Relaxed structures from a DFT study of the aqueous equilibrium C6H7O7⁻ ⇌ C6H6O7²⁻ + H⁺; ligand, in any protonation state: citrate

They can include metastable forms and fragments. Learned potentials proposed many of the starting structures.

A dissolved species (6 C, 6 H and 7 O atoms, charge -2, singlet), relaxed in B3LYP-D4 in a continuum of water:
19
pbc="F F F"
O -1.989 -0.149 -0.413
C -0.734 0.054 0.228
C -0.037 1.277 -0.406
C 0.317 1.09 -1.881
O 1.334 0.353 -2.143
O -0.377 1.643 -2.761
C 0.04 -1.289 0.111
C 1.477 -1.318 0.599
O 2.375 -0.699 -0.139
O 1.813 -1.92 1.616
C -0.999 0.361 1.736
O -0.013 0.635 2.458
O -2.206 0.296 2.099
H 0.882 1.497 0.153
H -0.715 2.134 -0.301
H 0.035 -1.58 -0.95
H -0.521 -2.048 0.673
H -2.637 -0.088 0.321
H 1.954 -0.248 -1

A dissolved species (6 C, 6 H and 7 O atoms, charge -2, singlet), relaxed in B3LYP-D4 in a continuum of water:
19
pbc="F F F"
O -0.734 0.594 -1.79
C -0.323 0.548 -0.426
C -1.165 -0.557 0.264
C -0.778 -0.941 1.693
O -1.553 -0.674 2.635
O 0.333 -1.564 1.849
C 1.209 0.343 -0.376
C 1.681 -0.96 -0.994
O 1.533 -2.05 -0.274
O 2.187 -1.012 -2.113
C -0.648 1.928 0.228
O -1.269 2.744 -0.508
O -0.285 2.114 1.412
H -2.214 -0.231 0.25
H -1.091 -1.461 -0.36
H 1.546 0.385 0.667
H 1.676 1.169 -0.928
H -1.147 1.48 -1.878
H 1.043 -1.856 0.649

A dissolved species (6 C, 6 H and 7 O atoms, charge -2, singlet), relaxed in B3LYP-D4 in a continuum of water:
19
pbc="F F F"
O -0.477 0.916 -1.689
C 0.02 0.187 -0.578
C -0.408 -1.28 -0.828
C -0.36 -2.272 0.325
O -1.294 -3.043 0.536
O 0.725 -2.312 1.06
C -0.606 0.734 0.729
C -0.441 2.248 0.936
O -0.556 2.991 -0.09
O -0.239 2.669 2.102
C 1.574 0.333 -0.493
O 2.136 1.247 -1.119
O 2.188 -0.501 0.26
H 0.211 -1.701 -1.64
H -1.445 -1.258 -1.186
H -0.203 0.204 1.601
H -1.691 0.532 0.689
H -0.537 1.854 -1.37
H 1.402 -1.548 0.756

A dissolved species (6 C, 6 H and 7 O atoms, charge -2, singlet), relaxed in B3LYP-D4 in a continuum of water:
19
pbc="F F F"
O -0.458 1.513 1.175
C -0.316 0.413 0.295
C 1.111 -0.178 0.414
C 1.551 -0.531 1.844
O 1.172 0.244 2.779
O 2.285 -1.537 2.006
C -0.569 0.974 -1.124
C -0.186 0.115 -2.331
O 0.381 0.659 -3.298
O -0.501 -1.13 -2.31
C -1.346 -0.686 0.69
O -1.566 -1.639 -0.177
O -1.899 -0.674 1.785
H 1.219 -1.062 -0.227
H 1.813 0.588 0.043
H -1.641 1.218 -1.225
H -0.014 1.918 -1.192
H 0.047 1.253 1.991
H -1.085 -1.459 -1.139

A dissolved species (6 C, 6 H and 7 O atoms, charge -2, singlet), relaxed in B3LYP-D4 in a continuum of water:
19
pbc="F F F"
O -0.211 1.557 -0.595
C -0.373 0.162 -0.348
C 0.538 -0.238 0.816
C 0.209 0.407 2.136
O -0.815 1.005 2.409
O 1.19 0.231 3.033
C -0.033 -0.649 -1.627
C 1.393 -0.416 -2.149
O 2.313 -1.153 -1.691
O 1.565 0.499 -3.003
C -1.879 -0.112 -0.038
O -2.669 0.836 -0.304
O -2.193 -1.245 0.4
H 1.584 -0.002 0.573
H 0.503 -1.327 0.975
H -0.754 -0.358 -2.405
H -0.167 -1.717 -1.407
H -1.13 1.891 -0.663
H 0.927 0.627 3.886

A dissolved species (6 C, 6 H and 7 O atoms, charge -2, singlet), relaxed in B3LYP-D4 in a continuum of water:
19
pbc="F F F"
O -1.128 -0.51 -1.013
C 0.067 -0.338 -0.26
C 0.364 -1.609 0.573
C -0.777 -2.018 1.516
O -0.782 -1.524 2.68
O -1.645 -2.823 1.075
C -0.095 0.899 0.656
C -0.521 2.131 -0.098
O -1.636 2.622 -0.047
O 0.45 2.653 -0.855
C 1.251 -0.149 -1.265
O 2.396 0.048 -0.797
O 0.943 -0.238 -2.485
H 1.274 -1.431 1.161
H 0.557 -2.429 -0.134
H -0.865 0.691 1.408
H 0.857 1.096 1.168
H -0.818 -0.499 -1.944
H 0.109 3.428 -1.34

A dissolved species (6 C, 6 H and 7 O atoms, charge -2, singlet), relaxed in B3LYP-D4 in a continuum of water:
19
pbc="F F F"
O 0.074 -0.675 -1.785
C -0.167 0.027 -0.563
C 0.841 -0.463 0.474
C 0.745 -1.927 0.811
O -0.203 -2.655 0.582
O 1.842 -2.367 1.443
C 0.019 1.54 -0.855
C -0.278 2.51 0.299
O -1.356 3.167 0.248
O 0.582 2.614 1.22
C -1.643 -0.229 -0.132
O -2.404 -0.676 -1.035
O -1.971 0.059 1.043
H 0.72 0.09 1.417
H 1.864 -0.251 0.127
H -0.633 1.784 -1.706
H 1.065 1.678 -1.171
H -0.822 -0.917 -2.098
H 1.726 -3.307 1.683

A dissolved species (6 C, 6 H and 7 O atoms, charge -2, singlet), relaxed in B3LYP-D4 in a continuum of water:
19
pbc="F F F"
O -1.028 -1.546 0.07
C -0.314 -0.307 0.08
C -1.287 0.771 0.569
C -0.686 2.162 0.803
O 0.52 2.228 1.169
O -1.453 3.154 0.651
C 0.214 0.013 -1.328
C 1.023 -1.103 -2.001
O 1.927 -0.777 -2.809
O 0.695 -2.305 -1.736
C 0.866 -0.487 1.061
O 2.039 -0.525 0.739
O 0.459 -0.703 2.314
H -1.723 0.441 1.527
H -2.114 0.837 -0.153
H 0.804 0.938 -1.313
H -0.664 0.197 -1.97
H -0.509 -2.119 -0.558
H 1.232 -0.869 2.884

A dissolved species with 12 outer waters (6 C, 30 H and 19 O atoms, charge -2, singlet), relaxed in B3LYP-D4 in a continuum of water:
55
pbc="F F F"
O 0.321 0.982 -2.605
C 0.327 0.747 -1.201
C -0.656 -0.426 -0.932
C -0.645 -1.053 0.457
O -1.652 -0.942 1.196
O 0.397 -1.717 0.785
C 1.789 0.519 -0.752
C 2.446 -0.663 -1.428
O 2.164 -1.859 -0.982
O 3.222 -0.528 -2.38
C -0.216 2.024 -0.5
O -0.721 2.888 -1.262
O -0.135 2.087 0.753
H -1.669 -0.072 -1.163
H -0.409 -1.222 -1.651
H 1.819 0.377 0.335
H 2.362 1.419 -1.006
H -0.175 1.82 -2.72
H 1.447 -1.83 -0.218
O -1.322 0.239 4.703
H -1.413 -0.721 4.47
H -1.359 0.291 5.67
O -1.989 3.434 2.26
H -2.52 2.627 2.452
H -1.244 3.064 1.728
O -2.679 4.571 -0.216
H -2.609 4.278 0.719
H -1.978 4.032 -0.648
O -3.727 -3.924 4.044
H -2.981 -3.295 3.885
H -4.4 -3.395 4.497
O 0.927 -3.123 3.055
H 1.008 -4.053 2.797
H 0.755 -2.635 2.21
O 0.323 -0.846 -4.706
H 1.091 -1.445 -4.571
H 0.285 -0.29 -3.897
O -3.157 0.939 2.714
H -2.711 0.387 2.039
H -2.63 0.76 3.524
O 1.778 1.19 -6.042
H 2.38 1.435 -5.305
H 1.228 0.47 -5.662
O -1.624 -2.21 3.603
H -0.751 -2.666 3.587
H -1.667 -1.783 2.706
O 0.914 0.907 3.059
H 0.143 0.72 3.632
H 0.539 1.231 2.213
O 2.66 -2.376 -4.389
H 2.523 -3.252 -3.999
H 2.998 -1.824 -3.649
O 3.436 1.814 -3.845
H 3.383 1.011 -3.276
H 4.372 1.886 -4.086

A dissolved species with 12 outer waters (6 C, 30 H and 19 O atoms, charge -2, singlet), relaxed in B3LYP-D4 in a continuum of water:
55
pbc="F F F"
O 0.543 1.253 -3.157
C 0.769 0.913 -1.793
C -0.25 -0.202 -1.422
C -0.025 -0.901 -0.089
O -0.802 -0.662 0.873
O 0.939 -1.727 -0.014
C 2.257 0.534 -1.625
C 2.685 -0.625 -2.5
O 2.35 -1.838 -2.118
O 3.32 -0.459 -3.541
C 0.462 2.165 -0.923
O -0.126 3.106 -1.518
O 0.783 2.135 0.291
H -1.254 0.24 -1.443
H -0.2 -0.963 -2.213
H 2.458 0.291 -0.575
H 2.861 1.406 -1.903
H 0.071 2.111 -3.132
H 1.79 -1.834 -1.247
O -2.594 -3.346 3.488
H -2.925 -2.952 2.641
H -3.299 -3.185 4.133
O 2.336 -2.008 -5.629
H 2.728 -1.694 -6.457
H 2.825 -1.53 -4.921
O -3.275 -2.111 1.146
H -3.861 -1.371 1.434
H -2.421 -1.671 0.963
O -2.604 1.432 0.924
H -1.935 0.711 0.852
H -2.118 2.184 1.334
O 2.971 -1.513 1.856
H 2.22 -1.644 1.236
H 2.639 -1.85 2.721
O -1.241 5.255 -0.268
H -2.134 5.326 -0.637
H -0.828 4.489 -0.745
O -0.551 -1.428 3.518
H -0.563 -1.18 2.563
H -1.256 -2.11 3.6
O -4.722 0.128 1.955
H -4.726 0.185 2.922
H -3.968 0.706 1.663
O 1.876 -2.341 4.266
H 0.958 -2.049 4.015
H 1.825 -3.306 4.328
O 2.784 1.266 2.02
H 2.868 0.285 1.97
H 2.089 1.491 1.367
O -0.971 3.49 1.907
H -1.195 4.233 1.306
H -0.249 3.034 1.41
O -0.13 -0.689 -5.105
H 0.104 -0.03 -4.418
H 0.713 -1.148 -5.31

A dissolved species with 12 outer waters (6 C, 30 H and 19 O atoms, charge -2, singlet), relaxed in B3LYP-D4 in a continuum of water:
55
pbc="F F F"
O 0.163 0.77 -2.477
C 0.365 0.479 -1.099
C -0.545 -0.729 -0.743
C -0.4 -1.263 0.675
O -1.328 -1.08 1.5
O 0.673 -1.895 0.962
C 1.875 0.259 -0.855
C 2.436 -0.962 -1.546
O 2.236 -2.126 -0.974
O 3.063 -0.891 -2.606
C -0.102 1.708 -0.263
O -0.779 2.565 -0.892
O 0.209 1.731 0.95
H -1.584 -0.422 -0.913
H -0.316 -1.543 -1.447
H 2.054 0.172 0.223
H 2.408 1.142 -1.228
H -0.392 1.578 -2.484
H 1.614 -2.053 -0.126
O -0.361 -1.144 -4.466
H 0.497 -1.591 -4.619
H -0.18 -0.499 -3.75
O 2.137 -2.463 -4.707
H 2.627 -1.94 -4.036
H 2.701 -2.479 -5.495
O -5.617 -1.112 1.963
H -4.867 -0.56 1.623
H -5.337 -1.387 2.848
O -3.578 0.41 0.964
H -2.741 -0.086 1.129
H -3.508 1.232 1.501
O -2.296 4.452 0.442
H -2.731 3.941 1.156
H -1.722 3.79 -0.009
O 3.129 1.059 2.851
H 2.642 0.23 3.082
H 3.903 1.058 3.433
O -0.876 2.237 3.397
H -0.481 2.138 2.497
H -0.897 1.319 3.748
O -0.872 -0.466 4.095
H -1.506 -0.884 4.696
H -1.095 -0.798 3.188
O -3.332 2.755 2.453
H -3.974 2.96 3.148
H -2.465 2.584 2.917
O 1.742 -1.251 3.435
H 0.914 -0.984 3.887
H 1.415 -1.553 2.556
O 1.448 -4.342 -2.714
H 1.7 -3.697 -2.028
H 1.658 -3.862 -3.541
O 3.136 1.431 -4.161
H 4.021 1.421 -4.555
H 3.115 0.638 -3.582

A dissolved species with 12 outer waters (6 C, 30 H and 19 O atoms, charge -2, singlet), relaxed in B3LYP-D4 in a continuum of water:
55
pbc="F F F"
O 0.174 2.308 0.876
C -0.37 1.274 0.069
C 0.735 0.241 -0.272
C 1.485 -0.293 0.948
O 1.926 0.564 1.78
O 1.644 -1.534 1.06
C -0.91 1.967 -1.207
C -1.119 1.069 -2.422
O -0.566 1.384 -3.503
O -1.862 0.044 -2.278
C -1.511 0.563 0.851
O -2.33 -0.192 0.163
O -1.636 0.678 2.064
H 0.313 -0.598 -0.837
H 1.472 0.753 -0.912
H -1.871 2.455 -0.978
H -0.196 2.752 -1.471
H 0.863 1.887 1.452
H -2.171 -0.149 -0.87
O 0.253 -1.674 5.195
H 0.624 -1.594 6.086
H 0.243 -0.749 4.835
O 2.03 -2.85 3.426
H 1.902 -2.332 2.592
H 1.401 -2.45 4.074
O 2.288 3.66 -0.713
H 1.589 3.254 -0.166
H 2.074 3.379 -1.631
O 0.3 0.804 4.061
H -0.459 0.853 3.441
H 1.051 0.705 3.441
O 1.746 2.876 -3.375
H 0.89 2.386 -3.441
H 1.629 3.658 -3.935
O -0.597 -0.044 -5.832
H 0.32 -0.314 -5.992
H -0.568 0.476 -4.989
O -1.582 4.071 2.102
H -0.972 3.42 1.687
H -2.212 3.526 2.595
O -4.795 -1.859 -5.072
H -5.076 -0.936 -5.161
H -3.843 -1.805 -4.802
O -2.162 -1.796 -4.31
H -1.618 -1.347 -4.994
H -2.077 -1.181 -3.542
O -0.198 -3.476 0.31
H 0.424 -2.73 0.464
H 0.011 -4.094 1.043
O 0.587 -5.031 2.562
H 1.16 -4.306 2.919
H 1.201 -5.743 2.327
O 3.79 -0.483 3.6
H 3.406 -1.371 3.727
H 3.171 -0.074 2.952

A dissolved species with 12 outer waters (6 C, 30 H and 19 O atoms, charge -2, singlet), relaxed in B3LYP-D4 in a continuum of water:
55
pbc="F F F"
O -1.025 1.753 1.434
C -1.251 0.9 0.325
C 0.08 0.247 -0.135
C 0.843 -0.481 0.971
O 0.925 0.105 2.098
O 1.373 -1.59 0.709
C -1.863 1.792 -0.782
C -1.766 1.244 -2.201
O -1.18 1.933 -3.072
O -2.294 0.108 -2.429
C -2.216 -0.239 0.751
O -2.812 -0.919 -0.198
O -2.378 -0.524 1.931
H -0.095 -0.443 -0.968
H 0.735 1.057 -0.496
H -2.926 1.973 -0.557
H -1.346 2.756 -0.742
H -0.353 1.294 1.996
H -2.631 -0.544 -1.154
O 0.771 3.865 0.631
H 0.092 3.219 0.917
H 0.789 3.782 -0.351
O 2.733 2.267 1.775
H 2.139 2.944 1.374
H 2.141 1.496 1.897
O -0.018 -3.988 1.305
H 0.412 -3.149 1.041
H 0.587 -4.356 1.989
O 0.832 3.611 -2.165
H 0.735 4.468 -2.605
H 0.086 3.062 -2.509
O -2.465 -3.337 2.462
H -1.595 -3.574 2.064
H -2.542 -2.375 2.305
O -4.038 -2.082 -6.011
H -3.224 -1.733 -5.568
H -4.649 -1.33 -6.028
O 2.528 -0.457 4.267
H 1.911 -0.276 3.518
H 3.093 0.346 4.309
O 3.203 -2.55 2.547
H 2.569 -2.211 1.866
H 3.138 -1.873 3.258
O -1.746 -1.211 -4.789
H -1.354 -0.459 -5.286
H -1.963 -0.795 -3.921
O 3.948 1.994 4.208
H 3.559 2.225 3.329
H 4.9 1.909 4.046
O 1.825 -4.788 3.246
H 2.352 -5.559 2.987
H 2.4 -4.002 3.044
O -0.714 1.24 -5.67
H -0.918 1.517 -4.74
H -1.334 1.739 -6.222

A dissolved species with 12 outer waters (6 C, 30 H and 19 O atoms, charge -2, singlet), relaxed in B3LYP-D4 in a continuum of water:
55
pbc="F F F"
O -0.227 2.114 0.325
C -0.456 1.088 -0.624
C 0.794 0.182 -0.734
C 1.278 -0.409 0.59
O 1.173 0.31 1.633
O 1.782 -1.562 0.578
C -0.739 1.81 -1.963
C -0.664 0.967 -3.232
O -0.011 1.395 -4.209
O -1.294 -0.147 -3.252
C -1.651 0.215 -0.15
O -2.227 -0.559 -1.021
O -2.011 0.222 1.027
H 0.624 -0.628 -1.452
H 1.617 0.805 -1.124
H -1.743 2.264 -1.922
H -0.01 2.624 -2.041
H 0.252 1.683 1.077
H -1.849 -0.424 -2.016
O 1.952 3.304 -3.957
H 2.598 3.054 -4.634
H 1.234 2.631 -4.037
O 1.532 -0.601 -5.487
H 0.991 0.143 -5.145
H 1.215 -1.356 -4.943
O 0.263 -2.452 -3.791
H 0.763 -2.675 -2.97
H -0.315 -1.698 -3.551
O 1.618 -3.064 4.632
H 1.03 -2.3 4.388
H 1.981 -2.832 5.501
O 0.061 -0.989 3.851
H -0.788 -1.338 3.494
H 0.489 -0.543 3.086
O -2.355 -1.891 2.765
H -2.36 -1.231 2.037
H -2.256 -2.748 2.323
O -2.401 3.665 1.04
H -1.6 3.187 0.721
H -2.553 3.241 1.91
O -4.317 2.627 -0.671
H -4.168 1.67 -0.692
H -3.632 2.973 -0.049
O 3.5 0.246 3.237
H 3.657 -0.716 3.114
H 2.677 0.381 2.723
O 1.743 -3.209 -1.574
H 1.396 -4.043 -1.223
H 1.741 -2.587 -0.8
O 3.436 -2.512 2.584
H 2.82 -2.202 1.878
H 2.844 -2.784 3.321
O -2.276 1.893 3.247
H -2.092 1.276 2.506
H -3.064 1.529 3.677

A dissolved species with 12 outer waters (6 C, 30 H and 19 O atoms, charge -2, singlet), relaxed in B3LYP-D4 in a continuum of water:
55
pbc="F F F"
O 1.127 -0.056 -3.008
C 0.768 0.324 -1.683
C 1.754 -0.309 -0.704
C 1.556 -1.784 -0.467
O 0.914 -2.52 -1.21
O 2.144 -2.212 0.635
C 0.839 1.879 -1.607
C 0.329 2.504 -0.313
O -0.878 2.881 -0.267
O 1.132 2.621 0.658
C -0.688 -0.14 -1.407
O -1.421 -0.292 -2.425
O -1.051 -0.287 -0.215
H 1.707 0.194 0.268
H 2.779 -0.155 -1.08
H 0.25 2.269 -2.447
H 1.892 2.158 -1.753
H 0.284 -0.155 -3.489
H 1.819 -3.143 0.932
O 3.305 -0.37 2.584
H 3.459 0.437 2.043
H 2.896 -1.001 1.964
O -2.246 3.215 2.057
H -2.377 4.163 2.206
H -1.737 3.155 1.207
O 3.705 1.912 1.001
H 4.09 2.655 1.49
H 2.773 2.191 0.801
O -0.411 -0.5 2.458
H -0.503 -0.432 1.483
H -0.198 0.415 2.758
O 0.109 2.132 3.141
H -0.783 2.519 3.003
H 0.555 2.356 2.287
O -1.423 3.584 -4.468
H -1.846 3.148 -3.687
H -0.512 3.256 -4.461
O -2.614 2.366 -2.298
H -2.434 1.423 -2.469
H -1.989 2.582 -1.557
O -3.742 -1.726 -2.31
H -2.909 -1.191 -2.368
H -3.64 -2.419 -2.98
O -0.938 -4.335 -0.133
H -0.293 -3.797 -0.636
H -1.659 -3.688 0.068
O -2.828 -2.347 0.271
H -2.21 -1.582 0.192
H -3.305 -2.303 -0.587
O 1.155 -4.341 1.671
H 0.321 -4.443 1.15
H 0.889 -3.834 2.481
O 0.515 -2.682 3.758
H 0.22 -1.864 3.278
H 1.346 -2.432 4.189

A dissolved species with 12 outer waters (6 C, 30 H and 19 O atoms, charge -2, singlet), relaxed in B3LYP-D4 in a continuum of water:
55
pbc="F F F"
O 1.461 -0.75 -2.718
C 1.041 0.015 -1.592
C 1.911 -0.371 -0.394
C 1.676 -1.767 0.126
O 0.818 -2.527 -0.312
O 2.472 -2.097 1.124
C 1.205 1.518 -1.966
C 0.765 2.528 -0.909
O -0.342 3.118 -1.057
O 1.542 2.743 0.07
C -0.458 -0.266 -1.326
O -1.098 -0.833 -2.253
O -0.947 0.131 -0.238
H 1.756 0.322 0.444
H 2.972 -0.276 -0.671
H 0.635 1.687 -2.889
H 2.273 1.676 -2.178
H 0.637 -1.057 -3.143
H 2.244 -3.024 1.48
O -2.722 2.562 -2.291
H -3.133 1.924 -1.665
H -1.831 2.736 -1.901
O -0.667 -5.242 1.825
H -1.165 -4.51 1.384
H -0.728 -5.992 1.214
O -3.6 0.671 -0.376
H -3.944 -0.152 -0.768
H -2.64 0.459 -0.251
O -1.761 -2.994 0.738
H -2.402 -2.793 0.019
H -0.9 -2.705 0.379
O 1.932 -4.438 2.145
H 2.484 -5.13 1.747
H 0.996 -4.739 2.002
O -1.679 3.71 1.305
H -1.025 3.355 1.94
H -1.231 3.563 0.439
O -0.228 -0.1 2.374
H -1.067 -0.302 2.813
H -0.452 -0.047 1.413
O 2.664 2.845 4.379
H 2.324 3.398 5.098
H 1.898 2.74 3.76
O -3.349 -2.075 -1.387
H -2.56 -1.616 -1.781
H -3.664 -2.683 -2.072
O -2.003 0.842 -4.347
H -1.615 0.159 -3.765
H -2.305 1.517 -3.694
O 0.586 2.528 2.616
H 0.293 1.584 2.616
H 0.955 2.66 1.708
O 4.183 2.149 0.225
H 3.215 2.337 0.134
H 4.582 3.007 0.428

A dissolved species with 12 outer waters (6 C, 30 H and 19 O atoms, charge -2, singlet), relaxed in B3LYP-D4 in a continuum of water:
55
pbc="F F F"
O 1.61 -0.389 -2.18
C 1.01 0.171 -1.016
C 1.847 -0.213 0.209
C 1.641 -1.625 0.693
O 1.285 -2.553 -0.026
O 1.882 -1.772 1.986
C 0.982 1.717 -1.209
C 0.242 2.519 -0.14
O -0.939 2.901 -0.398
O 0.822 2.767 0.954
C -0.439 -0.378 -0.894
O -0.932 -0.876 -1.943
O -1.016 -0.287 0.217
H 1.649 0.467 1.04
H 2.912 -0.096 -0.046
H 0.52 1.909 -2.186
H 2.03 2.05 -1.244
H 0.865 -0.719 -2.719
H 1.661 -2.707 2.335
O 3.248 0.244 3.488
H 4.121 -0.113 3.71
H 2.798 -0.477 3.003
O -2 3.199 -2.838
H -2.796 3.728 -2.678
H -1.591 3.07 -1.939
O -2.607 2.705 1.813
H -2.064 2.886 1.011
H -2.055 2.053 2.288
O -4.913 -0.437 -2.877
H -5.411 -0.679 -3.672
H -4.099 0.023 -3.212
O -3.228 -2.445 -1.847
H -2.404 -1.905 -1.89
H -3.92 -1.834 -2.185
O -2.734 -2.345 0.888
H -2.149 -1.564 0.738
H -3.094 -2.496 -0.016
O -0.507 0.89 2.663
H -0.642 0.38 1.831
H 0.062 1.621 2.352
O -2.54 0.639 -3.667
H -1.942 0.117 -3.092
H -2.385 1.576 -3.391
O 4.933 1.819 -0.393
H 4.387 2.056 0.399
H 5.749 2.329 -0.291
O -0.724 -4.241 1.004
H -0.041 -3.748 0.505
H -1.488 -3.611 1.029
O 1.11 -4.033 2.997
H 1.716 -4.783 2.894
H 0.354 -4.22 2.381
O 3.393 2.467 1.77
H 2.469 2.554 1.423
H 3.36 1.688 2.37
